Relaxed structures from a DFT study of F on O's site in amorphous In-Ga-Zn oxide (In:Ga:Zn = 1:3:6)

They can include metastable forms and reference structures, such as a clean host or a free molecule. Learned potentials proposed many of the starting structures, and made any amorphous part.

A periodic cell (FGa21In7O83Zn42, charge +1), relaxed in r2SCAN:
154
Lattice="12.3828 0 0 0 12.3828 0 0 0 12.3828" pbc="T T T"
Zn 0.273 3.864 0.171
O 10.686 3.898 0.26
O 0.289 1.975 0.368
O 3.758 2.909 0.58
O 2.992 5.489 0.65
O 0.765 7.556 0.58
O 11.706 9.908 0.729
Ga 5.079 1.674 0.816
Ga 1.112 9.376 0.778
Ga 7.732 10.122 0.753
Zn 10.465 8.45 0.897
Zn 11.264 11.793 0.935
O 6.869 2.129 1.038
O 9.846 6.683 0.982
O 2.457 0.028 1.159
Ga 5.431 8.769 1.237
O 9.971 0.792 1.299
Zn 7.473 3.918 1.34
Zn 4.668 6.069 1.344
Zn 8.063 0.571 1.385
Ga 1.204 1.243 1.734
O 7.21 8.378 1.758
Zn 2.432 4.179 2.023
O 0.352 4.905 1.983
Zn 8.208 6.51 2.027
Zn 10.802 4.298 2.153
O 6.246 5.258 2.162
Ga 0.423 6.723 2.183
O 7.822 11.199 2.235
O 1.921 9.718 2.331
O 4.801 10.192 2.436
O 12.339 0.083 2.507
Zn 3.749 11.792 2.519
O 4.779 1.149 2.578
O 8.892 4.426 2.606
O 4.684 7.6 2.567
O 1.846 2.528 2.964
O 11.426 7.728 3.04
Zn 10.636 0.915 3.216
Zn 3.265 8.72 3.334
Zn 6.397 10.771 3.44
Zn 1.095 11.167 3.37
Zn 6.49 1.571 3.522
O 1.679 7.152 3.489
O 8.434 1.553 3.642
O 11 2.902 3.646
O 3.595 4.607 3.598
Zn 6.438 7.779 3.699
Zn 3.706 2.324 3.768
Ga 5.455 4.807 3.755
O 8.327 7.031 3.947
Ga 9.149 3.212 4.001
O 2.648 12.026 4.138
Ga 10.103 7.414 4.282
Zn 0.453 3.003 4.386
O 5.687 3.132 4.43
Zn 0.465 8.407 4.38
Zn 2.286 5.703 4.556
O 6.439 12.32 4.649
O 10.196 12.094 4.686
O 6.535 9.345 4.846
O 0.277 10.228 4.807
O 6.001 6.091 4.994
Zn 8.339 12.341 5.056
O 10.302 5.932 5.343
O 3.264 9.04 5.264
O 9.99 8.983 5.328
Ga 10.981 10.63 5.335
O 8.441 3.79 5.532
Ga 2.209 0.592 5.6
O 0.602 1.466 5.572
O 1.109 4.483 5.614
O 3.766 1.638 5.674
In 8.078 5.818 5.8
Zn 4.917 9.709 5.818
Zn 8.133 9.352 5.977
Zn 5.297 0.356 6.114
O 0.203 7.696 6.249
Zn 5.044 3.055 6.285
O 2.901 6.373 6.336
Zn 4.785 6.183 6.432
In 11.848 5.591 6.695
O 8.403 11.19 6.731
In 2.134 8.266 6.826
O 7.862 7.634 7.01
O 5.219 11.073 7.15
O 6.307 1.815 7.168
Zn 12.221 2.058 7.191
Zn 7.988 2.914 7.164
Ga 2.341 4.671 7.217
Zn 10.987 8.53 7.181
O 11.252 10.487 7.2
O 4.298 4.455 7.371
F 5.049 8.033 7.373
O 2.19 12.315 7.371
O 7.443 4.904 7.734
O 11.356 3.686 7.816
Zn 0.61 11.155 7.764
Zn 9.973 12.044 7.886
O 9.253 1.66 7.982
O 10.578 6.805 8.028
O 1.77 3.012 8.129
Zn 7.032 11.072 8.081
O 1.081 5.666 8.198
O 2.063 9.747 8.294
O 11.929 0.444 8.373
Ga 6.693 7.906 8.382
Zn 3.742 11.266 8.378
Ga 2.498 1.412 8.57
Zn 8.903 5.898 8.678
O 4.187 0.92 8.848
Zn 5.74 4.654 8.917
Ga 5.881 1.508 8.969
Ga 10.1 2.781 9.154
O 7.17 9.446 9.189
In 0.364 4.207 9.495
O 5.947 6.69 9.53
Zn 11.549 7.234 9.646
O 9.323 11.3 9.573
O 6.691 12.332 9.624
O 6.313 3.019 9.825
O 9.379 4.354 9.822
O 11.172 9.044 9.822
Zn 2.667 9.3 10.142
O 1.761 0.781 10.164
Ga 12.301 0.83 10.176
O 11.632 2.547 10.243
In 9.065 9.272 10.168
O 8.734 7.102 10.34
O 4.075 10.764 10.282
O 4.338 4.908 10.425
Ga 8.442 0.152 10.548
O 2.777 7.444 10.516
Ga 4.424 6.73 10.663
O 9.098 1.832 10.833
O 11.927 5.836 10.794
Zn 7.849 3.384 10.859
Zn 11.916 10.275 11.02
O 1.601 4.301 11.193
Ga 5.798 11.39 11.184
Zn 7.106 6.665 11.372
O 11.543 12.101 11.361
O 1.569 10.186 11.53
In 9.889 5.529 11.612
Zn 1.494 6.367 11.601
In 2.825 12.04 11.563
Ga 3.37 4.133 11.718
O 4.796 0.375 11.936
O 7.578 11.867 12.015
O 7.782 4.935 12.052
O 5.383 7.19 12.205
O 9.16 9.473 12.224
O 6.039 9.867 12.232
Zn 10.599 1.982 12.277

A periodic cell (FGa21In7O83Zn42, charge +1), relaxed in HSE06:
154
Lattice="12.3828 0 0 0 12.3828 0 0 0 12.3828" pbc="T T T"
Zn 0.268 3.861 0.157
O 10.684 3.895 0.258
O 0.289 1.976 0.371
O 3.765 2.92 0.577
O 3.002 5.491 0.639
O 0.768 7.554 0.587
O 11.704 9.906 0.734
Ga 5.064 1.669 0.829
Ga 1.107 9.371 0.78
Ga 7.719 10.123 0.751
Zn 10.444 8.46 0.881
Zn 11.28 11.805 0.934
O 9.826 6.694 0.953
O 2.449 0.032 1.149
O 6.847 2.119 1.096
Ga 5.434 8.781 1.245
O 9.971 0.795 1.3
Zn 7.466 3.917 1.336
Zn 4.676 6.086 1.336
Zn 8.068 0.563 1.369
Ga 1.205 1.248 1.734
O 7.207 8.388 1.762
Zn 2.444 4.185 2.024
O 0.36 4.902 1.97
Zn 8.222 6.494 2.038
Zn 10.812 4.269 2.151
O 6.243 5.256 2.165
Ga 0.425 6.714 2.182
O 7.819 11.199 2.223
O 1.92 9.724 2.322
O 4.799 10.198 2.433
O 12.341 0.093 2.506
Zn 3.729 11.789 2.524
O 4.762 1.138 2.58
O 8.898 4.419 2.599
O 4.683 7.611 2.559
O 1.849 2.529 2.962
O 11.416 7.686 3.047
Zn 10.626 0.916 3.219
Zn 3.26 8.725 3.33
Zn 6.399 10.773 3.433
Zn 1.085 11.165 3.372
Zn 6.49 1.577 3.514
O 1.673 7.148 3.485
O 3.593 4.628 3.595
O 8.441 1.563 3.663
O 10.998 2.906 3.656
Zn 6.441 7.779 3.694
Zn 3.707 2.316 3.768
Ga 5.449 4.81 3.752
Ga 9.149 3.22 4.003
O 8.329 7.019 3.952
O 2.631 12.022 4.149
Ga 10.101 7.397 4.295
Zn 0.46 3.001 4.39
O 5.668 3.134 4.418
Zn 0.445 8.39 4.372
Zn 2.288 5.715 4.568
O 6.442 12.323 4.639
O 10.193 12.08 4.679
O 6.533 9.345 4.839
O 0.255 10.21 4.786
O 5.998 6.083 4.994
Zn 8.341 12.35 5.061
O 3.269 9.034 5.267
O 9.992 8.973 5.325
Ga 10.975 10.622 5.331
O 10.298 5.936 5.373
O 8.43 3.804 5.522
Ga 2.21 0.595 5.607
O 0.614 1.479 5.586
O 1.108 4.492 5.624
O 3.768 1.628 5.67
In 8.069 5.819 5.803
Zn 4.923 9.704 5.824
Zn 8.132 9.346 5.969
Zn 5.311 0.356 6.108
O 0.216 7.689 6.246
Zn 5.035 3.046 6.279
O 2.897 6.382 6.35
Zn 4.778 6.185 6.431
In 11.852 5.591 6.705
O 8.399 11.184 6.729
In 2.133 8.272 6.812
O 7.863 7.628 7.007
O 6.308 1.821 7.168
Zn 12.236 2.06 7.21
Zn 7.992 2.922 7.159
Ga 2.335 4.673 7.22
Zn 10.995 8.522 7.157
O 11.258 10.486 7.19
O 5.222 11.075 7.15
O 4.289 4.454 7.36
F 5.066 8.024 7.376
O 2.192 12.322 7.378
O 7.452 4.915 7.732
O 11.369 3.695 7.824
Zn 0.614 11.155 7.765
Zn 9.975 12.036 7.892
O 9.268 1.676 7.977
O 10.593 6.808 8.027
O 1.773 3.011 8.141
Zn 7.037 11.064 8.092
O 1.079 5.657 8.2
O 2.058 9.733 8.283
O 11.937 0.442 8.385
Ga 6.707 7.891 8.386
Zn 3.752 11.283 8.382
Ga 2.495 1.412 8.58
Zn 8.919 5.894 8.679
O 4.185 0.935 8.843
Zn 5.731 4.652 8.913
Ga 5.88 1.509 8.962
Ga 10.118 2.785 9.149
O 7.187 9.429 9.183
In 0.367 4.217 9.499
O 5.951 6.685 9.53
O 9.301 11.298 9.57
O 6.682 12.337 9.626
Zn 11.529 7.236 9.655
O 6.317 3.018 9.81
O 9.393 4.351 9.823
O 11.156 9.046 9.851
Zn 2.663 9.304 10.136
O 1.766 0.773 10.172
Ga 12.309 0.834 10.182
O 11.645 2.55 10.234
In 9.063 9.273 10.171
O 8.743 7.101 10.335
O 4.067 10.777 10.288
O 4.342 4.911 10.432
Ga 8.433 0.154 10.543
O 2.796 7.451 10.522
Ga 4.435 6.729 10.669
O 9.099 1.825 10.827
Zn 7.861 3.386 10.827
O 11.921 5.833 10.795
Zn 11.916 10.275 11.039
O 1.603 4.306 11.189
Ga 5.789 11.405 11.195
Zn 7.115 6.649 11.364
O 11.544 12.107 11.357
O 1.569 10.182 11.536
In 9.892 5.518 11.614
Zn 1.514 6.374 11.608
In 2.821 12.035 11.568
Ga 3.368 4.137 11.716
O 4.783 0.38 11.941
O 7.79 4.92 12.044
O 7.567 11.875 12.006
O 5.397 7.196 12.198
O 9.142 9.484 12.215
O 6.029 9.879 12.237
Zn 10.597 1.979 12.273

A periodic cell (FGa21In7O83Zn42, charge -1), relaxed in r2SCAN:
154
Lattice="12.3828 0 0 0 12.3828 0 0 0 12.3828" pbc="T T T"
Zn 0.262 3.85 0.17
O 10.677 3.899 0.246
O 0.267 1.958 0.355
O 3.823 2.964 0.513
O 0.634 7.568 0.622
O 2.969 5.484 0.686
O 11.688 9.926 0.72
Ga 7.733 10.114 0.736
Ga 5.082 1.686 0.797
Zn 10.472 8.44 0.825
Ga 1.105 9.367 0.764
Zn 11.256 11.806 0.906
O 9.869 6.67 0.985
O 2.462 0.041 1.136
O 6.867 2.117 1.086
Ga 5.43 8.735 1.191
O 9.961 0.794 1.285
Zn 7.463 3.929 1.288
Zn 4.679 6.096 1.276
Zn 8.056 0.55 1.391
Ga 1.195 1.234 1.72
O 7.213 8.373 1.745
Zn 2.442 4.157 2.001
O 0.332 4.914 1.992
Zn 8.211 6.529 2.002
Zn 10.788 4.336 2.137
O 6.239 5.26 2.123
Ga 0.417 6.732 2.239
O 7.806 11.176 2.231
O 1.958 9.706 2.304
O 4.806 10.179 2.432
O 12.334 0.07 2.485
Zn 3.76 11.79 2.499
O 4.757 1.16 2.555
O 8.881 4.405 2.577
O 4.691 7.598 2.556
O 1.839 2.528 2.931
O 11.467 7.743 3.106
Zn 10.636 0.909 3.204
Zn 1.093 11.14 3.329
Zn 3.34 8.789 3.404
Zn 6.493 1.558 3.492
O 1.719 7.155 3.495
Zn 6.396 10.713 3.477
O 8.449 1.525 3.629
O 11.007 2.895 3.612
O 3.621 4.54 3.574
Ga 5.473 4.812 3.738
Zn 6.457 7.753 3.695
Zn 3.722 2.35 3.757
O 8.372 7.007 3.927
Ga 9.153 3.192 3.968
O 2.626 12.04 4.091
Ga 10.135 7.399 4.309
Zn 0.455 3.047 4.365
O 5.745 3.133 4.404
Zn 2.372 5.706 4.531
Zn 0.55 8.391 4.464
O 10.193 12.061 4.649
O 6.437 12.312 4.62
O 0.292 10.229 4.787
O 6.617 9.304 4.863
O 6.02 6.084 4.963
Zn 8.334 12.306 5.042
O 10.368 5.907 5.341
Ga 10.998 10.617 5.322
O 3.366 9.015 5.368
O 10.04 8.963 5.355
O 0.618 1.494 5.535
O 8.485 3.768 5.512
Ga 2.222 0.605 5.563
O 3.798 1.628 5.639
O 1.148 4.5 5.592
In 8.093 5.79 5.781
Zn 8.198 9.284 6.046
Zn 5.284 0.282 6.095
Zn 5.106 9.31 6.12
Zn 5.093 3.06 6.255
O 3.011 6.348 6.258
O 0.305 7.73 6.326
Zn 4.909 6.506 6.538
In 11.93 5.627 6.696
O 8.399 11.183 6.721
In 2.259 8.209 6.983
O 6.321 1.776 7.147
O 8.058 7.531 7.081
O 5.202 11.016 7.146
Zn 12.294 2.087 7.179
Zn 7.983 2.922 7.159
Ga 2.459 4.7 7.188
Zn 11.059 8.552 7.23
O 11.246 10.524 7.189
O 4.368 4.459 7.333
O 2.189 12.353 7.334
O 7.465 4.847 7.713
O 11.422 3.716 7.801
Zn 0.601 11.19 7.775
Zn 9.957 12.058 7.874
O 9.284 1.685 7.962
O 10.674 6.806 8.042
O 1.81 3.021 8.106
Ga 6.432 7.907 8.052
Zn 7.01 11.041 8.076
O 1.197 5.677 8.185
O 1.972 9.848 8.334
O 11.934 0.482 8.363
Zn 3.71 11.222 8.356
Ga 2.514 1.413 8.554
Zn 8.873 6.012 8.611
F 3.676 7.773 8.619
O 4.19 0.893 8.841
Ga 5.873 1.517 8.946
Zn 5.723 4.716 8.873
O 7.143 9.34 9.033
Ga 10.148 2.842 9.088
In 0.434 4.239 9.479
O 6.012 6.72 9.503
O 9.272 11.287 9.543
O 6.684 12.339 9.617
Zn 11.514 7.256 9.714
O 6.249 3.045 9.814
O 9.384 4.388 9.759
O 11.124 9.069 9.801
In 8.979 9.234 10.094
Zn 2.611 9.27 10.121
O 1.758 0.8 10.154
Ga 12.299 0.867 10.169
O 11.645 2.591 10.224
O 4.238 5.03 10.328
O 4.066 10.765 10.285
O 8.813 7.077 10.364
Ga 8.437 0.158 10.537
Ga 4.372 6.879 10.498
Zn 7.854 3.415 10.741
O 9.083 1.844 10.813
O 11.952 5.832 10.801
O 2.769 7.594 11.004
Zn 11.875 10.298 11
O 1.604 4.282 11.217
Ga 5.78 11.398 11.168
Zn 7.075 6.644 11.255
O 11.491 12.134 11.322
O 1.51 10.227 11.523
In 2.816 12.028 11.539
In 9.881 5.524 11.585
Ga 3.399 4.215 11.683
Zn 1.467 6.36 11.709
O 4.79 0.379 11.932
O 7.777 4.923 11.999
O 7.576 11.878 12.01
O 5.386 7.203 12.144
O 9.138 9.462 12.166
O 6.042 9.88 12.221
Zn 10.56 1.99 12.251

A periodic cell (FGa21In7O83Zn42, charge -1), relaxed in HSE06:
154
Lattice="12.3828 0 0 0 12.3828 0 0 0 12.3828" pbc="T T T"
Zn 0.252 3.848 0.149
O 10.671 3.896 0.241
O 0.265 1.96 0.358
O 3.824 2.963 0.51
O 0.65 7.568 0.63
O 2.98 5.481 0.677
O 11.689 9.923 0.721
Ga 7.72 10.116 0.733
Ga 5.07 1.682 0.808
Zn 10.452 8.452 0.805
Ga 1.103 9.366 0.769
Zn 11.273 11.817 0.903
O 9.861 6.681 0.959
O 2.452 0.043 1.127
O 6.851 2.111 1.122
Ga 5.435 8.744 1.2
O 9.96 0.794 1.284
Zn 7.456 3.928 1.287
Zn 4.685 6.109 1.271
Zn 8.059 0.544 1.371
Ga 1.195 1.239 1.719
O 7.213 8.377 1.748
Zn 2.442 4.169 2.006
O 0.339 4.913 1.975
Zn 8.233 6.522 2.013
Zn 10.798 4.304 2.132
O 6.232 5.253 2.126
Ga 0.418 6.726 2.236
O 7.801 11.177 2.217
O 1.955 9.714 2.301
O 4.803 10.184 2.428
O 12.334 0.08 2.482
O 4.692 7.606 2.549
Zn 3.741 11.79 2.503
O 4.745 1.152 2.557
O 8.887 4.402 2.57
O 1.838 2.528 2.929
O 11.461 7.704 3.118
Zn 10.623 0.909 3.204
Zn 1.082 11.142 3.334
Zn 3.337 8.793 3.396
Zn 6.493 1.564 3.491
O 1.713 7.149 3.492
Zn 6.397 10.717 3.467
O 8.454 1.538 3.646
O 11.003 2.9 3.62
O 3.615 4.552 3.575
Ga 5.466 4.812 3.736
Zn 6.46 7.75 3.693
Zn 3.722 2.35 3.753
O 8.377 6.996 3.934
Ga 9.151 3.203 3.97
O 2.611 12.036 4.103
Ga 10.135 7.383 4.325
Zn 0.459 3.043 4.369
O 5.726 3.135 4.396
Zn 2.372 5.715 4.546
Zn 0.535 8.374 4.463
O 10.188 12.048 4.642
O 6.441 12.314 4.612
O 0.268 10.212 4.766
O 6.619 9.305 4.854
O 6.019 6.078 4.957
Zn 8.335 12.313 5.048
Ga 10.99 10.611 5.319
O 10.369 5.908 5.369
O 3.37 9.005 5.367
O 10.042 8.954 5.355
O 0.627 1.505 5.547
O 8.471 3.785 5.502
Ga 2.223 0.611 5.568
O 3.798 1.621 5.632
O 1.144 4.506 5.602
In 8.081 5.793 5.787
Zn 8.196 9.279 6.038
Zn 5.297 0.284 6.091
Zn 5.108 9.332 6.107
Zn 5.081 3.05 6.253
O 3.005 6.35 6.273
O 0.325 7.726 6.33
Zn 4.905 6.495 6.532
In 11.934 5.628 6.706
O 8.398 11.178 6.721
In 2.27 8.22 6.976
O 6.321 1.781 7.147
O 8.059 7.525 7.074
Zn 12.31 2.09 7.198
Zn 7.988 2.93 7.154
Ga 2.45 4.701 7.192
Zn 11.071 8.546 7.207
O 11.252 10.525 7.18
O 5.207 11.023 7.151
O 4.354 4.45 7.33
O 2.19 12.364 7.337
O 7.471 4.855 7.711
O 11.432 3.723 7.809
Zn 0.605 11.194 7.773
Zn 9.958 12.051 7.88
O 9.295 1.7 7.96
O 10.685 6.81 8.039
O 1.807 3.017 8.119
Ga 6.443 7.898 8.059
Zn 7.016 11.032 8.086
O 1.19 5.665 8.188
O 1.971 9.849 8.325
O 11.941 0.481 8.373
Zn 3.713 11.234 8.358
Ga 2.511 1.413 8.565
Zn 8.882 6.013 8.613
F 3.686 7.815 8.602
O 4.189 0.906 8.84
Ga 5.872 1.514 8.94
Zn 5.715 4.709 8.87
O 7.167 9.326 9.031
Ga 10.162 2.849 9.082
In 0.433 4.246 9.484
O 6.01 6.714 9.505
O 9.257 11.287 9.543
O 6.676 12.34 9.62
Zn 11.496 7.253 9.716
O 6.259 3.039 9.799
O 9.393 4.384 9.76
O 11.113 9.067 9.831
In 8.985 9.235 10.098
Zn 2.623 9.275 10.116
O 1.762 0.791 10.161
Ga 12.306 0.87 10.173
O 11.654 2.591 10.216
O 4.253 5.024 10.347
O 4.061 10.78 10.292
O 8.825 7.076 10.365
Ga 8.426 0.158 10.532
Ga 4.385 6.868 10.514
Zn 7.863 3.413 10.724
O 9.081 1.834 10.813
O 11.945 5.829 10.803
O 2.778 7.585 10.973
Zn 11.887 10.297 11.014
O 1.606 4.287 11.211
Zn 7.083 6.632 11.249
Ga 5.772 11.408 11.178
O 11.501 12.135 11.32
O 1.52 10.22 11.531
In 2.813 12.025 11.544
In 9.88 5.516 11.585
Ga 3.394 4.209 11.685
Zn 1.484 6.366 11.714
O 4.779 0.38 11.942
O 7.782 4.912 11.995
O 7.564 11.882 12.001
O 5.395 7.211 12.143
Zn 10.556 1.986 12.247
O 9.12 9.473 12.159
O 6.032 9.888 12.227
